Relaxed point defects in Hf2GaN (P63/mmc)

Each is one defect in a periodic cell, named by the atoms that it adds and removes. Nearby atoms may have rearranged, and its site needn't be the most stable one. Unless it was free, the lattice is the bulk crystal's, which may come from another functional.

Cu in place of one Hf atom (CuGa18Hf35N18), relaxed in r2SCAN:
72
Lattice="-9.6138 0 0 4.8069 -8.3258 0 0 0 13.8295" pbc="T T T"
N 0 -5.547 -0.001
N -4.807 -2.771 0
N -1.599 -2.777 -0.001
N 1.599 -2.777 -0.001
N -6.405 -0.002 0
N -3.208 -0.002 0
Hf -3.209 -7.398 1.251
Hf 0 -7.403 1.264
Hf 3.209 -7.398 1.251
Hf -4.807 -4.63 1.251
Hf -1.608 -4.629 1.258
Hf 1.608 -4.629 1.258
Hf -6.407 -1.849 1.264
Hf -3.207 -1.849 1.264
Hf 0 -1.844 1.258
Ga 0 -3.7 3.412
Ga -4.807 -6.476 3.459
Ga -1.63 -6.496 3.46
Ga 1.63 -6.496 3.46
Ga -6.378 -3.714 3.46
Ga -3.236 -3.714 3.46
Ga -8.008 -0.891 3.46
Ga -4.807 -0.925 3.456
Ga -1.606 -0.891 3.46
Hf -1.57 -4.607 5.611
Hf 1.57 -4.607 5.611
Hf 0 -1.888 5.611
Hf -3.236 -7.382 5.687
Hf 0 -7.4 5.651
Hf 3.236 -7.382 5.687
Hf -4.807 -4.662 5.687
Hf -6.41 -1.851 5.651
Hf -3.204 -1.851 5.651
N -1.618 -8.317 6.917
N 1.618 -8.317 6.917
N 0 -5.557 6.904
N -3.15 -5.519 6.859
N 3.15 -5.519 6.859
N -8.006 -2.772 6.904
N -4.807 -2.794 6.917
N -1.608 -2.772 6.904
N 0 -0.063 6.859
Hf -1.646 -6.459 8.146
Hf 1.646 -6.459 8.146
Hf -6.402 -3.746 8.146
Hf -3.212 -3.746 8.146
Hf -8.047 -0.896 8.146
Hf -1.566 -0.896 8.146
Hf 0 -3.7 8.159
Hf -4.807 -0.925 8.156
Cu -4.807 -6.476 8.894
Ga 0 -7.402 10.349
Ga -6.408 -1.849 10.349
Ga -3.206 -1.849 10.349
Ga -3.115 -7.453 10.376
Ga 3.115 -7.453 10.376
Ga -1.609 -4.629 10.362
Ga 1.609 -4.629 10.362
Ga -4.807 -4.522 10.376
Ga 0 -1.843 10.362
Hf -4.807 -0.925 12.549
Hf -4.807 -6.476 12.57
Hf -1.598 -6.476 12.562
Hf 1.598 -6.476 12.562
Hf -6.411 -3.697 12.562
Hf -3.203 -3.697 12.562
Hf 0 -3.7 12.556
Hf -8.01 -0.929 12.562
Hf -1.604 -0.929 12.562
N -3.201 -5.549 13.811
N 3.201 -5.549 13.811
N 0 -0.004 13.811

Cu in place of one Ga atom (CuGa17Hf36N18), relaxed in r2SCAN:
72
Lattice="-9.6138 0 0 4.8069 -8.3258 0 0 0 13.8295" pbc="T T T"
N -1.602 -8.322 0.019
N 1.609 -8.322 0.018
N -3.194 -5.544 0.002
N 0.004 -5.548 0.004
N 3.201 -5.544 0
N -8.008 -2.773 0.004
N -4.803 -2.777 0.019
N -1.599 -2.773 0.004
N 0.004 -0.007 0
Hf -3.221 -7.387 1.261
Hf 0.004 -7.396 1.273
Hf 3.227 -7.388 1.259
Hf -4.804 -4.646 1.261
Hf -1.599 -4.623 1.265
Hf 1.606 -4.623 1.264
Hf -6.408 -1.85 1.273
Hf -3.198 -1.849 1.273
Hf 0.004 -1.848 1.264
Cu -4.816 -6.481 3.459
Ga -1.651 -6.468 3.459
Ga 1.661 -6.468 3.459
Ga -6.384 -3.748 3.459
Ga -3.222 -3.746 3.459
Ga 0.005 -3.697 3.459
Ga -8.04 -0.879 3.459
Ga -4.803 -0.923 3.458
Ga -1.566 -0.879 3.459
Hf 0.004 -7.396 5.644
Hf -6.408 -1.85 5.644
Hf -3.198 -1.849 5.644
Hf -3.221 -7.388 5.656
Hf 3.228 -7.388 5.658
Hf -4.803 -4.646 5.657
Hf -1.599 -4.623 5.652
Hf 1.606 -4.624 5.653
Hf 0.004 -1.848 5.653
N -1.602 -8.322 6.899
N 1.61 -8.322 6.899
N -3.194 -5.544 6.916
N 0.004 -5.548 6.913
N 3.201 -5.544 6.917
N -8.008 -2.774 6.913
N -4.803 -2.778 6.899
N -1.598 -2.773 6.913
N 0.004 -0.007 6.917
Hf -4.804 -6.474 8.177
Hf -1.598 -6.476 8.178
Hf 1.605 -6.477 8.179
Hf -6.404 -3.696 8.178
Hf -3.203 -3.696 8.178
Hf 0.003 -3.699 8.178
Hf -8.004 -0.923 8.178
Hf -4.804 -0.923 8.17
Hf -1.602 -0.923 8.179
Ga -3.201 -7.399 10.373
Ga 0.002 -7.403 10.373
Ga 3.209 -7.398 10.373
Ga -4.804 -4.623 10.373
Ga -1.6 -4.624 10.373
Ga 1.608 -4.625 10.373
Ga -6.401 -1.845 10.373
Ga -3.206 -1.848 10.373
Ga 0.004 -1.846 10.373
Hf -4.804 -6.474 12.57
Hf -1.598 -6.476 12.569
Hf 1.605 -6.477 12.568
Hf -6.404 -3.696 12.568
Hf -3.203 -3.696 12.569
Hf 0.003 -3.699 12.569
Hf -8.005 -0.923 12.568
Hf -4.804 -0.923 12.577
Hf -1.602 -0.922 12.568

Cu in place of one N atom (CuGa18Hf36N17), relaxed in r2SCAN:
72
Lattice="-9.6138 0 0 4.8069 -8.3258 0 0 0 13.8295" pbc="T T T"
N -3.186 -5.519 0
N 3.186 -5.519 0
N -4.807 -2.775 0.041
N -1.621 -2.807 0
N 1.621 -2.807 0
N -6.372 0 0
N -3.242 0 0
Cu 0 0 0
Hf 0 -7.383 1.269
Hf -3.071 -7.324 1.341
Hf 3.071 -7.324 1.341
Hf -4.807 -4.642 1.255
Hf -1.587 -4.634 1.269
Hf 1.587 -4.634 1.269
Hf 0 -2.004 1.341
Hf -6.423 -1.842 1.255
Hf -3.191 -1.842 1.255
Ga -4.807 -6.484 3.474
Ga -1.53 -6.434 3.501
Ga 1.53 -6.434 3.501
Ga 0 -3.783 3.501
Ga -6.402 -3.696 3.457
Ga -3.212 -3.696 3.457
Ga -8.019 -0.921 3.474
Ga -4.807 -0.934 3.457
Ga -1.595 -0.921 3.474
Hf -3.205 -7.401 5.646
Hf 3.205 -7.401 5.646
Hf 0 -1.849 5.646
Hf 0 -7.404 5.671
Hf -4.807 -4.626 5.661
Hf -1.605 -4.624 5.671
Hf 1.605 -4.624 5.671
Hf -6.409 -1.85 5.661
Hf -3.205 -1.85 5.661
N -3.209 -5.558 6.915
N 0 -5.551 6.917
N 3.209 -5.558 6.915
N -4.807 -2.775 6.912
N -1.598 -2.768 6.915
N 1.598 -2.768 6.915
N -6.417 0 6.915
N -3.196 0 6.915
N 0 0 6.915
Hf -4.807 -6.477 8.184
Hf -1.602 -6.476 8.168
Hf 1.602 -6.476 8.168
Hf -6.412 -3.702 8.159
Hf -3.201 -3.702 8.159
Hf 0 -3.7 8.168
Hf -8.012 -0.925 8.184
Hf -4.807 -0.921 8.159
Hf -1.602 -0.925 8.184
Ga -4.807 -4.542 10.329
Ga -6.337 -1.892 10.329
Ga -3.277 -1.892 10.329
Ga -3.212 -7.405 10.356
Ga 0 -7.392 10.373
Ga 3.212 -7.405 10.356
Ga -1.595 -4.63 10.373
Ga 1.595 -4.63 10.373
Ga 0 -1.842 10.356
Hf -4.807 -6.322 12.488
Hf -7.878 -1.002 12.488
Hf -1.736 -1.002 12.488
Hf -1.616 -6.484 12.574
Hf 1.616 -6.484 12.574
Hf -6.394 -3.691 12.561
Hf -3.22 -3.691 12.561
Hf 0 -3.684 12.574
Hf -4.807 -0.943 12.561
N 0 -5.551 13.789

Au in place of one Hf atom (AuGa18Hf35N18), relaxed in r2SCAN:
72
Lattice="-9.6138 0 0 4.8069 -8.3258 0 0 0 13.8295" pbc="T T T"
N 0 -5.542 0.021
N -4.807 -2.766 0.004
N -1.595 -2.779 0.021
N 1.595 -2.779 0.021
N -6.401 -0.005 0.004
N -3.213 -0.005 0.004
Hf -3.212 -7.396 1.245
Hf 3.212 -7.396 1.245
Hf -4.807 -4.634 1.245
Hf 0 -7.408 1.271
Hf -1.611 -4.63 1.264
Hf 1.611 -4.63 1.264
Hf -6.403 -1.847 1.271
Hf -3.211 -1.847 1.271
Hf 0 -1.84 1.264
Ga -4.807 -6.476 3.45
Ga 0 -3.7 3.399
Ga -1.63 -6.504 3.455
Ga 1.63 -6.504 3.455
Ga -6.371 -3.71 3.455
Ga -3.243 -3.71 3.455
Ga -8.001 -0.887 3.455
Ga -4.807 -0.925 3.457
Ga -1.613 -0.887 3.455
Hf 0 -7.402 5.643
Hf -1.566 -4.605 5.592
Hf 1.566 -4.605 5.592
Hf 0 -1.892 5.592
Hf -6.408 -1.849 5.643
Hf -3.206 -1.849 5.643
Hf -3.236 -7.383 5.675
Hf 3.236 -7.383 5.675
Hf -4.807 -4.662 5.675
N -3.132 -5.508 6.815
N 3.132 -5.508 6.815
N 0 -0.084 6.815
N -1.616 -8.318 6.91
N 1.616 -8.318 6.91
N 0 -5.557 6.89
N -8.006 -2.772 6.89
N -4.807 -2.791 6.91
N -1.608 -2.772 6.89
Hf -1.647 -6.453 8.131
Hf 1.647 -6.453 8.131
Hf -6.406 -3.75 8.131
Hf -3.207 -3.75 8.131
Hf -8.053 -0.898 8.131
Hf -1.56 -0.898 8.131
Hf 0 -3.7 8.151
Hf -4.807 -0.925 8.162
Au -4.807 -6.476 9.107
Ga 0 -7.36 10.345
Ga -6.445 -1.871 10.345
Ga -3.169 -1.871 10.345
Ga -2.908 -7.572 10.408
Ga 2.908 -7.572 10.408
Ga -1.594 -4.621 10.368
Ga 1.594 -4.621 10.368
Ga -4.807 -4.283 10.408
Ga 0 -1.86 10.368
Hf -4.807 -6.476 12.523
Hf -4.807 -0.925 12.537
Hf -1.59 -6.47 12.58
Hf 1.59 -6.47 12.58
Hf -6.42 -3.693 12.58
Hf -3.194 -3.693 12.58
Hf 0 -3.7 12.571
Hf -8.01 -0.938 12.58
Hf -1.604 -0.938 12.58
N -4.807 -8.316 13.804
N -6.401 -5.556 13.804
N -3.213 -5.556 13.804

Au in place of one Ga atom (AuGa17Hf36N18), relaxed in r2SCAN:
72
Lattice="-9.6138 0 0 4.8069 -8.3258 0 0 0 13.8295" pbc="T T T"
N -3.196 -5.546 0.004
N 3.196 -5.546 0.004
N 0 -0.009 0.004
Hf -3.205 -7.401 1.235
Hf 3.205 -7.401 1.235
Hf -4.807 -4.626 1.235
Hf 0 -7.399 1.259
Hf -1.598 -4.623 1.259
Hf 1.598 -4.623 1.259
Hf -6.411 -1.851 1.259
Hf -3.203 -1.851 1.259
Hf 0 -1.855 1.259
Au -4.807 -6.476 3.457
Ga -1.592 -6.468 3.457
Ga 1.592 -6.468 3.457
Ga -6.421 -3.695 3.457
Ga -3.193 -3.695 3.457
Ga 0 -3.7 3.457
Ga -8.013 -0.938 3.457
Ga -4.807 -0.925 3.457
Ga -1.601 -0.938 3.457
Hf -3.205 -7.401 5.68
Hf 0 -7.399 5.655
Hf 3.205 -7.401 5.68
Hf -4.807 -4.626 5.68
Hf -1.598 -4.623 5.656
Hf 1.598 -4.623 5.656
Hf -6.411 -1.851 5.655
Hf -3.203 -1.851 5.655
Hf 0 -1.855 5.656
N 0 -5.551 6.922
N -3.196 -5.546 6.911
N 3.196 -5.546 6.911
N -4.807 -2.773 6.916
N -1.602 -2.775 6.922
N 1.602 -2.775 6.922
N -6.407 -0.001 6.916
N -3.207 -0.001 6.916
N 0 -0.009 6.911
Hf -4.807 -6.476 8.176
Hf -1.604 -6.475 8.186
Hf 1.604 -6.475 8.186
Hf -6.409 -3.702 8.186
Hf -3.205 -3.702 8.186
Hf 0 -3.7 8.181
Hf -8.013 -0.924 8.186
Hf -4.807 -0.925 8.178
Hf -1.601 -0.924 8.186
Ga -3.214 -7.396 10.372
Ga 0 -7.391 10.372
Ga 3.214 -7.396 10.372
Ga -4.807 -4.636 10.372
Ga -1.599 -4.623 10.372
Ga 1.599 -4.623 10.372
Ga -6.417 -1.855 10.372
Ga -3.196 -1.855 10.372
Ga 0 -1.854 10.372
Hf -4.807 -6.476 12.569
Hf -1.604 -6.475 12.558
Hf 1.604 -6.475 12.558
Hf -6.409 -3.702 12.558
Hf -3.205 -3.702 12.558
Hf 0 -3.7 12.564
Hf -8.013 -0.924 12.558
Hf -4.807 -0.925 12.566
Hf -1.601 -0.924 12.558
N 0 -5.551 13.823
N -4.807 -2.773 13.828
N -1.602 -2.775 13.823
N 1.602 -2.775 13.823
N -6.407 -0.001 13.828
N -3.207 -0.001 13.828

Au in place of one N atom (AuGa18Hf36N17), relaxed in r2SCAN:
72
Lattice="-9.6138 0 0 4.8069 -8.3258 0 0 0 13.8295" pbc="T T T"
Au -4.803 -8.324 0
N -1.567 -8.324 0.001
N 1.574 -8.324 0.001
N -6.422 -5.521 0.001
N -3.185 -5.521 0.001
N -7.992 -2.801 0.001
N -1.615 -2.801 0.001
N -4.804 -2.773 0.056
Hf 0.003 -7.372 1.269
Hf -4.803 -4.645 1.253
Hf -1.576 -4.637 1.269
Hf 1.583 -4.637 1.269
Hf -6.424 -1.837 1.253
Hf -3.183 -1.838 1.253
Hf -2.989 -7.276 1.427
Hf 2.996 -7.277 1.426
Hf 0.003 -2.093 1.426
Ga -4.803 -6.46 3.489
Ga -1.464 -6.396 3.533
Ga 1.472 -6.397 3.533
Ga 0.003 -3.853 3.533
Ga -6.404 -3.698 3.456
Ga -3.203 -3.698 3.456
Ga -7.996 -0.93 3.489
Ga -4.804 -0.925 3.456
Ga -1.611 -0.93 3.489
Hf -3.201 -7.399 5.64
Hf 3.208 -7.399 5.64
Hf 0.003 -1.849 5.64
Hf 0.003 -7.405 5.689
Hf -4.803 -4.623 5.661
Hf -1.604 -4.621 5.689
Hf 1.611 -4.621 5.689
Hf -6.405 -1.848 5.661
Hf -3.202 -1.848 5.661
N -4.803 -8.324 6.916
N -1.615 -8.324 6.916
N 1.622 -8.324 6.916
N -6.398 -5.563 6.916
N -3.209 -5.563 6.916
N 0.003 -5.549 6.925
N -8.016 -2.759 6.916
N -4.804 -2.773 6.907
N -1.59 -2.759 6.916
Hf -6.411 -3.702 8.143
Hf -3.196 -3.702 8.143
Hf -4.804 -0.917 8.143
Hf -4.803 -6.473 8.191
Hf -1.599 -6.474 8.171
Hf 1.606 -6.473 8.172
Hf 0.004 -3.699 8.172
Hf -8.008 -0.923 8.191
Hf -1.599 -0.923 8.191
Ga -3.191 -7.393 10.343
Ga 3.198 -7.392 10.343
Ga -4.804 -4.468 10.298
Ga -6.271 -1.926 10.298
Ga -3.335 -1.925 10.298
Ga 0.004 -1.861 10.343
Ga 0.004 -7.397 10.377
Ga -1.597 -4.624 10.377
Ga 1.604 -4.625 10.376
Hf -4.804 -6.228 12.406
Hf -7.796 -1.046 12.406
Hf -1.811 -1.046 12.406
Hf -1.618 -6.485 12.579
Hf 1.624 -6.484 12.578
Hf -6.382 -3.685 12.562
Hf -3.224 -3.685 12.562
Hf 0.004 -3.677 12.578
Hf -4.803 -0.95 12.562
N 0.003 -5.549 13.776

Pt in place of one Hf atom (Ga18Hf35N18Pt), relaxed in r2SCAN:
72
Lattice="-9.6138 0 0 4.8069 -8.3258 0 0 0 13.8295" pbc="T T T"
N 0.003 -5.543 0.018
N -4.803 -2.766 0.001
N -1.594 -2.776 0.018
N 1.601 -2.776 0.018
N -6.399 -0.002 0.001
N -3.207 -0.002 0.001
Hf -3.207 -7.396 1.243
Hf 3.214 -7.396 1.243
Hf -4.803 -4.63 1.243
Hf 0.004 -7.405 1.27
Hf -1.606 -4.628 1.264
Hf 1.613 -4.628 1.264
Hf -6.401 -1.845 1.27
Hf -3.206 -1.845 1.27
Hf 0.003 -1.84 1.264
Ga -4.803 -6.474 3.449
Ga 0.004 -3.698 3.402
Ga -1.622 -6.497 3.456
Ga 1.63 -6.497 3.456
Ga -6.374 -3.707 3.456
Ga -3.233 -3.707 3.456
Ga -8 -0.891 3.456
Ga -4.804 -0.923 3.461
Ga -1.607 -0.891 3.456
Hf -1.561 -4.602 5.598
Hf 1.568 -4.602 5.598
Hf 0.004 -1.891 5.598
Hf -3.232 -7.381 5.675
Hf 0.004 -7.398 5.65
Hf 3.239 -7.381 5.675
Hf -4.803 -4.659 5.675
Hf -6.406 -1.848 5.65
Hf -3.201 -1.848 5.65
N -3.123 -5.503 6.803
N 3.131 -5.504 6.804
N 0.004 -0.087 6.804
N -1.616 -8.314 6.918
N 1.623 -8.314 6.918
N 0.004 -5.555 6.902
N -8.002 -2.77 6.902
N -4.803 -2.793 6.918
N -1.605 -2.77 6.902
Hf -1.658 -6.451 8.142
Hf 1.665 -6.451 8.142
Hf -6.396 -3.76 8.142
Hf -3.211 -3.761 8.142
Hf -8.057 -0.883 8.142
Hf -1.55 -0.883 8.142
Hf 0.004 -3.698 8.154
Hf -4.803 -0.923 8.158
Pt -4.803 -6.473 9.038
Ga 0.003 -7.373 10.348
Ga -6.43 -1.862 10.348
Ga -3.179 -1.862 10.348
Ga -3.012 -7.509 10.405
Ga 3.02 -7.508 10.405
Ga -1.587 -4.617 10.376
Ga 1.594 -4.617 10.376
Ga -4.804 -4.405 10.405
Ga 0.003 -1.862 10.376
Hf -4.804 -6.474 12.515
Hf -4.804 -0.923 12.55
Hf -1.59 -6.47 12.578
Hf 1.597 -6.47 12.578
Hf -6.414 -3.693 12.578
Hf -3.193 -3.693 12.578
Hf 0.003 -3.699 12.58
Hf -8.008 -0.933 12.578
Hf -1.6 -0.933 12.578
N -4.803 -8.314 13.808
N -6.397 -5.554 13.808
N -3.21 -5.554 13.808

Pt in place of one Ga atom (Ga17Hf36N18Pt), relaxed in r2SCAN:
72
Lattice="-9.6138 0 0 4.8069 -8.3258 0 0 0 13.8295" pbc="T T T"
N -1.597 -8.325 0.019
N 1.604 -8.325 0.021
N -3.19 -5.542 0.009
N 3.197 -5.542 0.009
N -4.804 -2.771 0.019
N 0.003 -0.011 0.009
Hf -3.22 -7.388 1.248
Hf 3.228 -7.388 1.25
Hf -4.803 -4.645 1.248
Hf 0.003 -7.393 1.279
Hf -1.591 -4.619 1.254
Hf 1.598 -4.619 1.254
Hf -6.411 -1.851 1.28
Hf -3.196 -1.852 1.279
Hf 0.003 -1.857 1.254
Pt -4.798 -6.468 3.458
Ga -1.645 -6.437 3.459
Ga 1.649 -6.44 3.459
Ga -6.412 -3.756 3.459
Ga -3.192 -3.758 3.459
Ga 0.003 -3.699 3.459
Ga -8.061 -0.9 3.459
Ga -4.803 -0.923 3.459
Ga -1.547 -0.903 3.459
Hf 0.003 -7.393 5.638
Hf -6.411 -1.851 5.638
Hf -3.196 -1.852 5.638
Hf -3.22 -7.388 5.669
Hf 3.227 -7.388 5.667
Hf -4.804 -4.645 5.669
Hf -1.591 -4.619 5.664
Hf 1.598 -4.619 5.663
Hf 0.003 -1.857 5.663
N -1.598 -8.325 6.898
N 1.604 -8.325 6.896
N 0.003 -5.55 6.92
N -3.19 -5.542 6.909
N 3.197 -5.542 6.908
N -8.007 -2.773 6.919
N -4.804 -2.772 6.898
N -1.6 -2.773 6.92
N 0.003 -0.011 6.908
Hf -4.804 -6.474 8.175
Hf -1.599 -6.477 8.182
Hf 1.606 -6.477 8.181
Hf -6.403 -3.697 8.182
Hf -3.204 -3.697 8.182
Hf 0.003 -3.698 8.186
Hf -8.005 -0.922 8.182
Hf -4.803 -0.923 8.163
Hf -1.602 -0.921 8.181
Ga -3.206 -7.396 10.373
Ga 0.003 -7.401 10.373
Ga 3.213 -7.396 10.373
Ga -4.804 -4.63 10.373
Ga -1.606 -4.628 10.373
Ga 1.614 -4.629 10.373
Ga -6.402 -1.846 10.373
Ga -3.204 -1.847 10.373
Ga 0.002 -1.838 10.373
Hf -4.804 -6.474 12.572
Hf -1.599 -6.477 12.565
Hf 1.606 -6.477 12.565
Hf -6.403 -3.697 12.565
Hf -3.204 -3.697 12.565
Hf 0.004 -3.698 12.561
Hf -8.005 -0.922 12.565
Hf -4.803 -0.923 12.583
Hf -1.602 -0.921 12.565
N 0.004 -5.55 13.827
N -8.007 -2.773 13.828
N -1.6 -2.772 13.827

Pt in place of one N atom (Ga18Hf36N17Pt), relaxed in r2SCAN:
72
Lattice="-9.6138 0 0 4.8069 -8.3258 0 0 0 13.8295" pbc="T T T"
Pt -4.803 -8.323 0.001
N -1.563 -8.324 0.001
N 1.571 -8.324 0.002
N -6.423 -5.518 0.001
N -3.183 -5.518 0.002
N -7.991 -2.804 0.001
N -4.804 -2.773 0.043
N -1.616 -2.804 0.002
Hf 0.004 -7.373 1.271
Hf -4.804 -4.64 1.251
Hf -1.577 -4.636 1.271
Hf 1.584 -4.636 1.271
Hf -6.42 -1.84 1.251
Hf -3.187 -1.84 1.251
Hf -3.013 -7.29 1.413
Hf 3.02 -7.29 1.412
Hf 0.003 -2.065 1.412
Ga -4.804 -6.448 3.491
Ga -1.476 -6.403 3.526
Ga 1.485 -6.404 3.526
Ga 0.004 -3.838 3.526
Ga -6.398 -3.694 3.455
Ga -3.211 -3.693 3.455
Ga -7.985 -0.937 3.491
Ga -4.804 -0.934 3.455
Ga -1.623 -0.937 3.491
Hf -3.201 -7.399 5.641
Hf 3.207 -7.398 5.641
Hf 0.004 -1.849 5.641
Hf 0.004 -7.406 5.681
Hf -4.804 -4.622 5.664
Hf -1.605 -4.62 5.681
Hf 1.612 -4.62 5.681
Hf -6.404 -1.849 5.664
Hf -3.203 -1.849 5.664
N -4.803 -8.324 6.916
N -1.613 -8.324 6.916
N 1.62 -8.324 6.916
N -6.399 -5.561 6.916
N -3.208 -5.561 6.916
N 0.003 -5.549 6.919
N -8.015 -2.761 6.916
N -4.804 -2.773 6.913
N -1.592 -2.761 6.916
Hf -4.803 -6.473 8.191
Hf -1.597 -6.473 8.168
Hf 1.604 -6.473 8.168
Hf -6.412 -3.702 8.151
Hf -3.195 -3.702 8.151
Hf 0.003 -3.7 8.168
Hf -8.008 -0.923 8.191
Hf -4.803 -0.916 8.151
Hf -1.599 -0.924 8.19
Ga -3.179 -7.386 10.34
Ga 3.185 -7.386 10.341
Ga -4.803 -4.482 10.306
Ga -6.283 -1.919 10.306
Ga -3.322 -1.918 10.306
Ga 0.003 -1.875 10.341
Ga 0.004 -7.388 10.377
Ga -1.59 -4.628 10.377
Ga 1.596 -4.629 10.377
Hf -4.804 -6.256 12.419
Hf -7.82 -1.032 12.419
Hf -1.787 -1.032 12.42
Hf -1.613 -6.482 12.581
Hf 1.62 -6.482 12.581
Hf -6.384 -3.686 12.561
Hf -3.223 -3.685 12.561
Hf 0.003 -3.682 12.581
Hf -4.803 -0.949 12.561
N 0.003 -5.549 13.789

P in place of one Hf atom (Ga18Hf35N18P), relaxed in r2SCAN:
72
Lattice="-9.6138 0 0 4.8069 -8.3258 0 0 0 13.8295" pbc="T T T"
N 0.032 -5.541 0.008
N -8.01 -2.775 0.038
N -4.799 -2.759 0.014
N -1.578 -2.752 0.008
N -6.39 -0.002 0.014
Hf -3.206 -7.386 1.235
Hf 3.229 -7.387 1.211
Hf -4.795 -4.634 1.235
Hf 0.016 -7.403 1.268
Hf -1.589 -4.618 1.265
Hf 1.619 -4.634 1.265
Hf -6.394 -1.842 1.284
Hf -3.199 -1.836 1.267
Hf 0.001 -1.832 1.265
Ga -4.831 -6.49 3.449
Ga -1.632 -6.504 3.448
Ga -3.244 -3.712 3.448
Ga 0.016 -3.692 3.398
Ga 1.637 -6.515 3.455
Ga -6.398 -3.723 3.452
Ga -8.026 -0.904 3.452
Ga -4.803 -0.923 3.456
Ga -1.619 -0.876 3.455
Hf -0.032 -7.417 5.639
Hf -1.585 -4.616 5.578
Hf 1.539 -4.621 5.589
Hf -6.431 -1.863 5.632
Hf -3.234 -1.869 5.639
Hf -0.028 -1.908 5.589
Hf -3.269 -7.405 5.671
Hf 3.211 -7.397 5.701
Hf -4.842 -4.679 5.671
N -3.154 -5.521 6.731
N 3.104 -5.53 6.843
N -0.033 -0.098 6.843
N -0.042 -5.582 6.893
N -4.835 -2.809 6.91
N -1.651 -2.796 6.893
N 1.589 -2.783 6.899
N -6.453 -0.007 6.91
N -3.234 -0.017 6.917
Hf 1.586 -6.477 8.119
Hf -6.447 -3.769 8.122
Hf -0.046 -3.727 8.142
Hf -8.09 -0.923 8.122
Hf -1.612 -0.939 8.119
Hf -1.737 -6.465 8.155
Hf -3.262 -3.822 8.155
Hf -4.852 -0.951 8.176
P -4.343 -6.208 9.407
Ga 0 -7.354 10.345
Ga 3.144 -7.436 10.274
Ga 1.602 -4.673 10.35
Ga -3.165 -1.873 10.345
Ga -0.042 -1.827 10.35
Ga -1.534 -4.586 10.389
Ga -6.527 -1.917 10.35
Ga -2.739 -7.685 10.47
Ga -4.821 -4.08 10.469
Hf -4.743 -6.439 12.394
Hf 1.631 -6.472 12.549
Hf -4.801 -0.922 12.526
Hf -1.584 -0.902 12.55
Hf -1.558 -6.462 12.615
Hf -6.42 -3.691 12.608
Hf -3.17 -3.669 12.614
Hf 0.028 -3.685 12.571
Hf -8.009 -0.939 12.608
N -4.793 -8.288 13.79
N 1.609 -8.322 13.82
N -6.369 -5.558 13.79
N -3.201 -5.549 13.806

P in place of one Ga atom (Ga17Hf36N18P), relaxed in r2SCAN:
72
Lattice="-9.6138 0 0 4.8069 -8.3258 0 0 0 13.8295" pbc="T T T"
N -4.803 -8.313 0.049
N -1.617 -8.314 0.022
N 1.625 -8.313 0.022
N -6.395 -5.554 0.049
N -3.211 -5.555 0.049
N -4.803 -2.795 0.022
Hf 0.004 -7.406 1.25
Hf -6.399 -1.845 1.25
Hf -3.207 -1.845 1.25
Hf -1.585 -4.616 1.252
Hf 1.592 -4.616 1.253
Hf 0.003 -1.864 1.253
Hf -3.216 -7.39 1.377
Hf 3.225 -7.39 1.377
Hf -4.803 -4.641 1.377
P -4.805 -6.474 3.458
Ga -1.432 -6.404 3.459
Ga 1.437 -6.407 3.459
Ga 0.003 -3.699 3.459
Ga -6.548 -3.587 3.459
Ga -3.058 -3.588 3.459
Ga -7.983 -1.102 3.459
Ga -1.625 -1.103 3.459
Ga -4.803 -0.923 3.458
Hf -3.216 -7.39 5.54
Hf 3.223 -7.39 5.541
Hf -4.804 -4.64 5.54
Hf 0.003 -7.406 5.668
Hf -1.586 -4.615 5.666
Hf 1.592 -4.616 5.664
Hf 0.003 -1.864 5.664
Hf -6.4 -1.845 5.667
Hf -3.208 -1.845 5.668
N -4.804 -8.312 6.867
N -1.618 -8.313 6.895
N 1.624 -8.313 6.895
N -6.396 -5.554 6.867
N -3.212 -5.554 6.867
N 0.003 -5.549 6.933
N -8.008 -2.773 6.932
N -4.804 -2.794 6.895
N -1.6 -2.773 6.933
Hf -4.804 -6.473 8.118
Hf -1.612 -6.481 8.162
Hf 1.618 -6.481 8.162
Hf -6.394 -3.706 8.162
Hf -3.214 -3.706 8.162
Hf 0.003 -3.699 8.212
Hf -8.009 -0.909 8.161
Hf -4.804 -0.923 8.186
Hf -1.599 -0.909 8.162
Ga -3.229 -7.384 10.373
Ga 0.004 -7.399 10.373
Ga 3.236 -7.382 10.373
Ga -4.804 -4.655 10.373
Ga -1.641 -4.648 10.373
Ga 1.65 -4.649 10.373
Ga -6.406 -1.848 10.374
Ga -3.201 -1.848 10.373
Ga 0.003 -1.798 10.373
Hf 0.004 -3.699 12.535
Hf -4.803 -6.474 12.628
Hf -1.611 -6.481 12.584
Hf 1.619 -6.481 12.585
Hf -6.394 -3.706 12.585
Hf -3.213 -3.706 12.584
Hf -8.008 -0.91 12.585
Hf -4.803 -0.923 12.561
Hf -1.598 -0.909 12.585
N 0.004 -5.549 13.814
N -8.007 -2.773 13.815
N -1.599 -2.773 13.814
